Relaxed structures: I41/a CaWO4(001) on Fm-3m Cs2SnCl6(100)

2 cells of CaWO4(001) on 1 of Cs2SnCl6(100), with [1-10] along [011]; the film is strained by −1.5% and −1.5% in the plane and +1.2% along its normal. The learned potential PET-MAD placed the film on the substrate, for up to three pairs of terminations. DFT then relaxed up to 6 Å on each side of the interface, with the rest of the substrate held and the rest of the film rigid, and the same atoms of each slab alone.

The interface (14 Ca, 24 Cl, 8 Cs, 56 O, 4 Sn and 14 W atoms), relaxed in r2SCAN+rVV10:
120
Lattice="7.2744 0 0 0 7.2744 0 0 0 56" pbc="T T F"
Cl 3.633 3.631 7.113
Cs 3.63 7.272 7.308
Cl 1.907 1.899 9.596
Cl 5.361 1.898 9.591
Sn 3.636 3.632 9.579
Cl 1.911 5.366 9.595
Cl 5.363 5.363 9.588
Cl 3.64 3.636 12.032
Cs 0.003 3.636 12.171
Cs 3.639 7.272 12.229
Cl 7.272 7.273 12.337
Sn 0 0 14.794
Cl 1.734 1.734 14.794
Cl 5.541 1.734 14.794
Cl 1.734 5.541 14.794
Cl 5.541 5.541 14.794
Cl 0 0 17.245
Cs 3.637 0 17.365
Cs 0 3.637 17.365
Cl 3.637 3.637 17.486
Cl 1.904 1.904 19.937
Cl 5.371 1.904 19.937
Sn 3.637 3.637 19.937
Cl 1.904 5.371 19.937
Cl 5.371 5.371 19.937
Cl 3.637 3.638 22.394
Cs 7.27 3.639 22.518
Cs 3.633 0 22.559
Cl 7.249 0.001 22.693
Cl 1.739 1.707 25.117
Cl 1.736 5.57 25.118
Sn 7.265 0.003 25.158
Cl 5.542 1.728 25.152
Cl 5.541 5.552 25.16
Cs 0.082 3.64 27.339
Cl 0.01 0.005 27.684
O 2.753 1.219 29.817
O 2.366 5.584 29.822
O 5.974 2.132 29.885
O 6.374 4.902 29.912
Ca 6.211 7.144 30.72
W 2.559 7.044 30.802
Ca 2.587 3.415 30.872
W 6.191 3.501 30.967
O 1.023 0.059 31.724
O 4.114 6.811 31.7
O 0.499 3.182 31.795
O 4.627 3.724 31.853
O 5.866 1.39 32.634
O 2.24 5.014 32.65
O 6.538 5.5 32.626
O 2.896 1.884 32.663
Ca 0.752 1.616 33.614
W 4.389 1.656 33.62
W 0.749 5.265 33.607
Ca 4.382 5.304 33.623
O 4.099 0.191 34.599
O 4.684 3.105 34.618
O 0.458 3.814 34.605
O 1.04 6.727 34.589
O 6.496 1.272 35.468
O 2.281 2.011 35.465
O 2.859 4.91 35.468
O 5.918 5.648 35.465
W 2.569 3.459 36.466
Ca 6.206 3.459 36.469
Ca 2.568 7.097 36.469
W 6.206 7.096 36.466
O 4.759 0.108 37.471
O 4.018 3.162 37.464
O 1.121 3.745 37.471
O 0.38 6.799 37.464
O 2.198 1.345 38.32
O 6.579 1.924 38.311
O 5.835 4.982 38.32
O 2.942 5.562 38.311
W 0.75 1.64 39.319
Ca 4.388 1.641 39.315
Ca 0.751 5.278 39.315
W 4.387 5.278 39.319
O 0.46 0.191 40.319
O 1.042 3.092 40.316
O 4.097 3.828 40.319
O 4.679 6.729 40.316
O 2.859 1.272 41.163
O 5.918 2.011 41.159
O 6.496 4.91 41.163
O 2.281 5.648 41.159
Ca 2.568 3.459 42.164
W 6.206 3.459 42.161
W 2.569 7.096 42.161
Ca 6.206 7.097 42.164
O 1.121 0.108 43.166
O 0.38 3.162 43.159
O 4.759 3.745 43.166
O 4.018 6.799 43.159
O 2.927 1.948 44.049
O 6.564 5.586 44.049
O 5.848 1.325 44.053
O 2.21 4.962 44.053
Ca 0.749 1.639 45.048
W 4.387 1.639 45.027
W 0.75 5.276 45.027
Ca 4.387 5.276 45.048
O 4.105 0.162 45.992
O 4.664 3.116 45.994
O 0.468 3.799 45.992
O 1.027 6.753 45.994
O 6.481 1.357 46.926
O 2.286 1.919 46.929
O 2.844 4.994 46.926
O 5.923 5.557 46.929
W 2.562 3.458 47.841
Ca 6.199 3.456 47.825
Ca 2.562 7.093 47.825
W 6.199 7.095 47.841
O 4.753 0.027 48.829
O 4.007 3.259 48.832
O 1.116 3.665 48.829
O 0.369 6.896 48.832

The strained slab of I41/a CaWO4(001) alone (14 Ca, 56 O and 14 W atoms), relaxed in r2SCAN+rVV10:
84
Lattice="7.2744 0 0 0 7.2744 0 0 0 33.6" pbc="T T F"
O 2.757 1.246 7.309
O 6.002 2.018 7.31
O 6.394 4.883 7.309
O 2.365 5.655 7.31
Ca 2.562 3.45 8.308
W 6.199 3.451 8.317
W 2.562 7.088 8.317
Ca 6.2 7.088 8.308
O 1.018 0.081 9.227
O 0.469 3.183 9.226
O 4.655 3.718 9.227
O 4.107 6.82 9.226
O 5.864 1.367 10.125
O 2.898 1.897 10.125
O 2.227 5.004 10.125
O 6.536 5.534 10.125
Ca 0.745 1.633 11.089
W 4.382 1.633 11.094
W 0.745 5.271 11.094
Ca 4.382 5.271 11.089
O 4.084 0.175 12.08
O 4.684 3.092 12.077
O 0.447 3.812 12.08
O 1.046 6.729 12.077
O 2.277 2.002 12.949
O 5.914 5.64 12.949
O 6.492 1.264 12.953
O 2.855 4.901 12.953
W 2.565 3.451 13.951
Ca 6.201 3.451 13.954
Ca 2.564 7.088 13.954
W 6.202 7.088 13.951
O 4.013 3.153 14.949
O 0.376 6.79 14.949
O 4.754 0.099 14.956
O 1.117 3.737 14.956
O 2.194 1.336 15.805
O 6.575 1.916 15.796
O 5.831 4.973 15.805
O 2.937 5.553 15.796
W 0.746 1.632 16.804
Ca 4.384 1.632 16.8
Ca 0.747 5.269 16.8
W 4.383 5.269 16.804
O 0.456 0.183 17.805
O 1.038 3.084 17.801
O 4.093 3.82 17.805
O 4.675 6.721 17.801
O 2.855 1.264 18.648
O 5.914 2.002 18.645
O 6.492 4.901 18.648
O 2.277 5.64 18.645
Ca 2.564 3.451 19.649
W 6.202 3.451 19.646
W 2.565 7.088 19.646
Ca 6.201 7.088 19.649
O 0.376 3.153 20.644
O 4.013 6.79 20.644
O 1.117 0.099 20.651
O 4.754 3.737 20.651
O 5.843 1.316 21.538
O 2.923 1.94 21.534
O 2.206 4.954 21.538
O 6.56 5.577 21.534
Ca 0.745 1.63 22.534
W 4.383 1.63 22.512
W 0.745 5.267 22.512
Ca 4.382 5.268 22.534
O 4.101 0.154 23.477
O 4.66 3.107 23.479
O 0.464 3.791 23.477
O 1.023 6.745 23.479
O 6.477 1.348 24.411
O 2.282 1.911 24.414
O 2.84 4.986 24.411
O 5.919 5.548 24.414
W 2.558 3.449 25.326
Ca 6.195 3.447 25.31
Ca 2.558 7.085 25.31
W 6.195 7.087 25.326
O 4.749 0.019 26.314
O 4.002 3.251 26.317
O 1.111 3.656 26.314
O 0.365 6.888 26.317
